Relaxed structures: In0.5Al0.125Ga0.375As/In0.3125Al0.6875As on InP(001)

Each layer is strained to the substrate's lattice, and an alloy is one quasirandom cell.

A superlattice of the two layers (Al18As48Ga7In23), relaxed in r2SCAN:
96
Lattice="8.3226 0 0 0 8.3226 0 0 0 34.6389" pbc="T T T"
In 8.321 8.277 0.732
In 0.002 4.196 0.782
Al 4.157 4.198 0.751
In 4.159 8.285 0.781
As 2.198 4.187 2.191
As 6.126 4.25 2.222
As 6.253 8.226 2.336
As 2.064 8.312 2.304
Ga 6.205 6.2 3.728
In 2.12 2.126 3.775
In 6.208 2.114 3.752
In 2.116 6.21 3.81
As 8.198 6.136 5.159
As 8.318 2.191 5.271
As 4.29 6.245 5.274
As 4.171 2.079 5.386
Ga 8.276 4.2 6.648
Ga 4.2 4.195 6.659
Al 4.202 8.292 6.668
In 8.278 8.291 6.656
As 2.075 4.265 7.943
As 2.184 8.216 8.041
As 6.241 4.164 8.061
As 6.133 0.005 8.161
Ga 2.113 6.209 9.432
Ga 6.213 6.216 9.45
In 2.112 2.11 9.451
Ga 6.21 2.113 9.46
As 0.001 6.248 10.732
As 8.212 2.066 10.843
As 4.163 6.127 10.834
As 4.274 2.19 10.947
Al 4.201 4.195 12.347
In 8.275 4.195 12.331
In 4.2 8.284 12.327
In 8.266 8.279 12.375
As 2.176 4.152 13.7
As 2.094 0.015 13.834
As 6.139 4.274 13.856
As 6.206 8.209 13.987
In 2.126 2.13 15.343
In 2.116 6.201 15.3
In 6.197 2.12 15.363
Ga 6.192 6.197 15.386
As 8.25 6.209 16.721
As 0.009 2.102 16.841
As 4.217 6.132 16.862
As 4.152 2.189 16.982
In 0.016 8.28 18.307
In 0.014 4.197 18.366
Al 4.152 4.196 18.377
In 4.145 8.287 18.353
As 6.148 4.261 19.791
As 2.177 4.181 19.872
As 6.256 8.229 19.854
As 2.068 8.312 19.937
Al 2.093 2.095 21.242
Al 6.232 6.232 21.23
In 6.233 2.098 21.257
Al 2.093 6.234 21.261
As 4.181 6.246 22.603
As 8.306 6.231 22.584
As 0.103 2.089 22.693
As 4.06 2.08 22.711
Al 4.165 4.192 23.982
Al 8.32 4.19 23.98
Al 4.165 8.294 23.986
Al 8.321 8.292 23.984
As 6.244 4.159 25.341
As 2.08 4.272 25.277
As 2.091 8.215 25.299
As 6.232 0.003 25.361
In 2.099 2.093 26.723
Al 6.23 2.093 26.724
Al 2.094 6.231 26.72
Al 6.23 6.23 26.714
As 0.011 6.252 28.012
As 8.225 2.067 28.128
As 4.152 6.146 28.079
As 4.266 2.176 28.195
In 0.012 4.195 29.611
Al 4.163 4.196 29.59
In 4.158 8.288 29.598
In 0.011 8.284 29.653
As 6.14 4.284 31.023
As 2.192 4.157 31.086
As 2.112 0.008 31.222
As 6.221 8.21 31.162
Al 2.126 2.119 32.521
In 6.208 2.125 32.496
Al 2.121 6.207 32.486
Al 6.207 6.204 32.522
As 0.009 6.21 33.767
As 0.093 2.099 33.884
As 4.154 6.146 33.895
As 4.079 2.175 34.011
